Relaxed structures from a DFT study of these cases:
- bulk wurtzite Al0.67Sc0.33N; ordered alloy with zigzag chains of the rarer cation, stress-free
- bulk fcc Al; stress-free
- a shorted capacitor of wurtzite Al0.67Sc0.33N (0001) between Al(111) electrodes; 12 cation planes thick, ordered alloy with zigzag chains of the rarer cation, fcc Al strained to fit the film, abrupt single-domain model

They can include metastable forms, forms that only their symmetry keeps from distorting, and reference structures, such as a clean host or a free molecule. Many lattices were held, and may come from another functional. Learned potentials proposed many of the starting structures, and made any amorphous part.

A periodic stack of film and electrode (44 Al, 36 N and 12 Sc atoms), relaxed in r2SCAN+rVV10 with its third lattice vector free:
92
Lattice="5.6364 0 0 -2.8182 4.9051 0 1.6632 -0.1211 42.1928" pbc="T T T"
Al 2.863 1.81 0.026
Al 0.047 3.344 0.034
N 5.51 0.124 1.949
N 2.929 1.911 1.889
N 0.112 3.243 1.895
Sc 1.943 0.124 2.352
Al -0.92 1.782 2.455
Al 1.899 3.371 2.457
N 4.651 1.887 4.34
N 1.834 3.263 4.341
N 2.045 0.122 4.529
Sc 5.606 0.123 4.893
Al 2.865 1.803 4.929
Al 0.047 3.346 4.928
N 2.945 1.904 6.815
N 0.127 3.243 6.815
N 5.531 0.121 7.044
Sc 1.991 0.121 7.34
Al 4.72 1.809 7.428
Al 1.901 3.338 7.427
N 4.641 1.909 9.306
N 1.823 3.238 9.306
N 2.064 0.121 9.503
Sc 5.604 0.121 9.807
Al 2.867 1.804 9.913
Al 0.049 3.344 9.913
N 2.943 1.905 11.79
N 0.125 3.242 11.79
N 5.525 0.12 11.977
Sc 1.98 0.121 12.293
Al 4.72 1.801 12.391
Al 1.902 3.344 12.391
N 4.644 1.904 14.269
N 1.826 3.242 14.269
N 2.061 0.121 14.456
Sc 5.607 0.12 14.772
Al 2.866 1.801 14.87
Al 0.048 3.345 14.869
N 2.941 1.901 16.749
N 0.123 3.245 16.748
N 5.528 0.121 16.933
Sc 1.977 0.12 17.262
Al 4.72 1.8 17.346
Al 1.902 3.347 17.345
N 4.645 1.899 19.225
N 1.827 3.247 19.224
N 2.055 0.12 19.434
Sc 5.599 0.12 19.757
Al 2.868 1.807 19.827
Al 0.05 3.339 19.828
N 2.95 1.914 21.703
N 0.134 3.235 21.705
N 5.524 0.122 21.933
Sc 1.998 0.122 22.198
Al 4.717 1.814 22.323
Al 1.901 3.334 22.328
N 4.637 1.924 24.203
N 1.822 3.227 24.212
N 2.086 0.125 24.34
Sc 5.628 0.128 24.633
Al 2.866 1.786 24.812
Al 0.042 3.363 24.804
N 5.516 0.132 26.748
N 2.926 1.886 26.718
N 0.1 3.263 26.701
Al 1.907 3.39 27.231
Sc 1.915 0.118 27.318
Al 4.73 1.773 27.258
Al 5.949 0.892 29.944
Al 4.507 3.298 29.947
Al 3.139 0.827 30.028
Al 1.713 3.304 29.95
Al 0.323 2.49 32.246
Al 4.566 0.023 32.289
Al 3.143 2.5 32.276
Al 1.728 0.039 32.391
Al 4.54 1.647 34.573
Al 1.721 1.678 34.711
Al 0.321 4.09 34.681
Al 3.107 4.069 34.699
Al 3.184 0.799 36.927
Al 5.92 0.852 36.944
Al 4.498 3.197 36.961
Al 1.699 3.254 37.356
Al 1.727 -0.017 38.942
Al 0.366 2.136 39.676
Al 3.272 2.66 39.671
Al 4.163 0.037 39.827
N 0.629 1.859 41.56
N 3.437 3.057 41.55
N 3.811 -0.001 41.781
Sc 1.64 0.003 41.908
